Relaxed structures: Nb2C

In Nb2C, one Nb atom in 18 was replaced by Mn, Pb or Bi. All runs used one cell of 27 atoms, in which the atoms and the lattice relaxed.

Mn substituting for Nb in Nb2C (P-31m), 1 in 18, spin-polarized, relaxed in r2SCAN:
27
Lattice="-2.7208 -4.6845 4.9459 5.3839 0 4.9143 -2.7208 4.6845 4.9459" pbc="T T T"
Nb -1.787 -3.12 3.73
Nb 0.901 -1.571 3.698
Nb -1.845 0 3.712
Nb 3.556 0 3.684
Nb 0.901 1.571 3.698
Nb -1.787 3.12 3.73
C -0.035 0 4.943
Nb -0.929 -1.616 6.148
Nb -0.929 1.616 6.148
Nb 1.796 0 6.153
C -0.062 -3.16 7.377
C -2.721 -1.57 7.4
C 2.67 -1.577 7.386
C -2.721 1.57 7.4
C 2.67 1.577 7.386
C -0.062 3.16 7.377
Nb 0.88 -1.576 8.644
Nb -1.853 0 8.629
Nb 0.88 1.576 8.644
C -5.371 0 9.938
C -0.051 0 9.883
Nb 1.755 -3.119 11.094
Nb -0.976 -1.568 11.112
Nb 1.79 0 11.093
Nb -0.976 1.568 11.112
Nb 1.755 3.119 11.094
Mn -3.645 0 11.158

Mn substituting for Nb in Nb2C (P-31m), 1 in 18, spin-polarized, relaxed in PBEsol:
27
Lattice="-2.706 -4.6373 4.9188 5.3121 0 4.864 -2.706 4.6373 4.9188" pbc="T T T"
Nb -1.769 -3.087 3.715
Nb 0.875 -1.534 3.651
Nb -1.852 0 3.694
Nb 3.537 0 3.652
Nb 0.875 1.534 3.651
Nb -1.769 3.087 3.715
C -0.054 0 4.91
Nb -0.942 -1.598 6.106
Nb 1.759 0 6.105
Nb -0.942 1.598 6.106
C -0.089 -3.161 7.306
C 2.615 -1.567 7.325
C 2.615 1.567 7.325
C -0.089 3.161 7.306
C -2.712 -1.553 7.36
C -2.712 1.553 7.36
Nb 0.827 -1.573 8.562
Nb -1.869 0 8.589
Nb 0.827 1.573 8.562
C -0.072 0 9.796
C -5.296 0 9.918
Nb 1.709 -3.094 11.022
Nb -1.003 -1.539 11.028
Nb 1.73 0 11.013
Nb -1.003 1.539 11.028
Nb 1.709 3.094 11.022
Mn -3.618 0 11.131

Mn substituting for Nb in Nb2C (P-31m), 1 in 18, spin-polarized, relaxed in HSE06:
27
Lattice="-2.6958 -4.6683 4.9221 5.3721 0 4.9114 -2.6958 4.6683 4.9221" pbc="T T T"
Nb -1.778 -3.108 3.701
Nb 0.911 -1.58 3.694
Nb -1.812 0 3.685
Nb 3.53 0 3.676
Nb 0.911 1.58 3.694
Nb -1.778 3.108 3.701
C -0.015 0 4.924
Nb -0.908 -1.609 6.125
Nb 1.808 0 6.139
Nb -0.908 1.609 6.125
C -0.03 -3.117 7.376
C -2.691 -1.565 7.365
C 2.68 -1.566 7.369
C -2.691 1.565 7.365
C 2.68 1.566 7.369
C -0.03 3.117 7.376
Nb 0.91 -1.56 8.63
Nb -1.813 0 8.574
Nb 0.91 1.56 8.63
C -5.362 0 9.861
C -0.035 0 9.86
Nb 1.775 -3.102 11.053
Nb -0.941 -1.569 11.086
Mn -3.62 0 11.09
Nb 1.818 0 11.059
Nb -0.941 1.569 11.086
Nb 1.775 3.102 11.053

Pb substituting for Nb in Nb2C (P-31m), 1 in 18, relaxed in r2SCAN:
27
Lattice="-2.6667 -4.7012 4.9257 5.5819 0 5.0623 -2.6667 4.7012 4.9257" pbc="T T T"
Nb -1.783 -3.104 3.68
Nb 1.006 -1.589 3.739
Nb -1.756 0 3.709
Nb 1.006 1.589 3.739
Nb -1.783 3.104 3.68
Nb 3.613 0 3.767
C 5.337 0 4.88
C 0.094 0 4.988
Nb -0.793 -1.619 6.172
Nb 1.963 0 6.247
Nb -0.793 1.619 6.172
C -2.615 -1.565 7.398
C -2.615 1.565 7.398
C 2.895 -1.546 7.512
C 2.895 1.546 7.512
C 0.193 -3.002 7.559
C 0.193 3.002 7.559
Nb -1.721 0 8.637
Nb 1.105 -1.533 8.777
Nb 1.105 1.533 8.777
C 0.113 0 10.004
Pb -3.557 0 11.001
Nb 2.025 -3.098 11.193
Nb -0.713 -1.606 11.226
Nb 2.087 0 11.197
Nb -0.713 1.606 11.226
Nb 2.025 3.098 11.193

Pb substituting for Nb in Nb2C (P-31m), 1 in 18, relaxed in PBEsol:
27
Lattice="-2.6473 -4.6666 4.8996 5.5275 0 5.0281 -2.6473 4.6666 4.8996" pbc="T T T"
Nb -1.776 -3.083 3.659
Nb 0.988 -1.578 3.714
Nb -1.734 0 3.681
Nb 3.573 0 3.741
Nb 0.988 1.578 3.714
Nb -1.776 3.083 3.659
C 5.291 0 4.859
C 0.09 0 4.957
Nb -0.792 -1.598 6.145
Nb -0.792 1.598 6.145
Nb 1.936 0 6.214
C -2.601 -1.551 7.362
C -2.601 1.551 7.362
C 0.177 -2.985 7.508
C 2.862 -1.535 7.464
C 2.862 1.535 7.464
C 0.177 2.985 7.508
Nb -1.7 0 8.59
Nb 1.088 -1.522 8.718
Nb 1.088 1.522 8.718
C 0.116 0 9.941
Pb -3.519 0 10.935
Nb 1.995 -3.079 11.131
Nb 2.049 0 11.136
Nb 1.995 3.079 11.131
Nb -0.715 -1.589 11.163
Nb -0.715 1.589 11.163

Pb substituting for Nb in Nb2C (P-31m), 1 in 18, relaxed in HSE06:
27
Lattice="-2.6515 -4.6692 4.8985 5.5532 0 5.0361 -2.6515 4.6692 4.8985" pbc="T T T"
Nb -1.771 -3.08 3.66
Nb 1.003 -1.58 3.717
Nb -1.751 0 3.692
Nb 1.003 1.58 3.717
Nb -1.771 3.08 3.66
Nb 3.604 0 3.757
C 5.317 0 4.859
C 0.095 0 4.962
Nb -0.787 -1.616 6.136
Nb -0.787 1.616 6.136
Nb 1.958 0 6.211
C -2.598 -1.554 7.356
C -2.598 1.554 7.356
C 0.192 -2.996 7.512
C 2.879 -1.534 7.472
C 2.879 1.534 7.472
C 0.192 2.996 7.512
Nb -1.722 0 8.593
Nb 1.096 -1.527 8.728
Nb 1.096 1.527 8.728
C 0.117 0 9.951
Pb -3.542 0 10.947
Nb 2.016 -3.074 11.133
Nb 2.085 0 11.137
Nb 2.016 3.074 11.133
Nb -0.708 -1.598 11.165
Nb -0.708 1.598 11.165

Bi substituting for Nb in Nb2C (P-31m), 1 in 18, relaxed in r2SCAN:
27
Lattice="-2.6634 -4.7237 4.9177 5.5787 0 5.0563 -2.6634 4.7237 4.9177" pbc="T T T"
Nb -1.778 -3.107 3.667
Nb 1.01 -1.599 3.734
Nb -1.752 0 3.697
Nb 1.01 1.599 3.734
Nb -1.778 3.107 3.667
Nb 3.623 0 3.755
C 5.349 0 4.866
C 0.104 0 4.964
Nb -0.796 -1.593 6.177
Nb 1.969 0 6.232
Nb -0.796 1.593 6.177
C -2.616 -1.571 7.388
C -2.616 1.571 7.388
C 0.203 -2.995 7.548
C 2.895 -1.549 7.5
C 2.895 1.549 7.5
C 0.203 2.995 7.548
Nb -1.72 0 8.638
Nb 1.108 -1.539 8.767
Nb 1.108 1.539 8.767
C 0.118 0 9.992
Bi -3.587 0 11.003
Nb 2.022 -3.105 11.169
Nb -0.711 -1.621 11.208
Nb 2.073 0 11.184
Nb -0.711 1.621 11.208
Nb 2.022 3.105 11.169

Bi substituting for Nb in Nb2C (P-31m), 1 in 18, relaxed in PBEsol:
27
Lattice="-2.6441 -4.6851 4.8919 5.5295 0 5.025 -2.6441 4.6851 4.8919" pbc="T T T"
Nb -1.771 -3.083 3.648
Nb -1.771 3.083 3.648
Nb 0.995 -1.586 3.709
Nb -1.731 0 3.671
Nb 3.588 0 3.731
Nb 0.995 1.586 3.709
C 5.305 0 4.844
C 0.103 0 4.936
Nb -0.79 -1.573 6.15
Nb -0.79 1.573 6.15
Nb 1.946 0 6.201
C -2.601 -1.556 7.353
C -2.601 1.556 7.353
C 0.191 -2.979 7.498
C 2.866 -1.537 7.456
C 2.866 1.537 7.456
C 0.191 2.979 7.498
Nb -1.702 0 8.595
Nb 1.092 -1.526 8.71
Nb 1.092 1.526 8.71
C 0.121 0 9.932
Bi -3.551 0 10.942
Nb 1.998 -3.083 11.111
Nb -0.708 -1.604 11.146
Nb 2.042 0 11.127
Nb -0.708 1.604 11.146
Nb 1.998 3.083 11.111

Bi substituting for Nb in Nb2C (P-31m), 1 in 18, relaxed in HSE06:
27
Lattice="-2.6464 -4.6902 4.8908 5.5498 0 5.0323 -2.6464 4.6902 4.8908" pbc="T T T"
Nb -1.763 -3.083 3.648
Nb -1.763 3.083 3.648
Nb 1.008 -1.584 3.709
Nb -1.748 0 3.68
Nb 3.61 0 3.745
Nb 1.008 1.584 3.709
C 5.327 0 4.848
C 0.104 0 4.942
Nb -0.788 -1.592 6.141
Nb -0.788 1.592 6.141
Nb 1.96 0 6.199
C -2.597 -1.559 7.347
C -2.597 1.559 7.347
C 0.207 -2.988 7.503
C 2.882 -1.537 7.464
C 2.882 1.537 7.464
C 0.207 2.988 7.503
Nb -1.716 0 8.595
Nb 1.101 -1.532 8.72
Nb 1.101 1.532 8.72
C 0.124 0 9.94
Bi -3.57 0 10.948
Nb 2.015 -3.081 11.114
Nb -0.701 -1.614 11.149
Nb 2.073 0 11.125
Nb -0.701 1.614 11.149
Nb 2.015 3.081 11.114
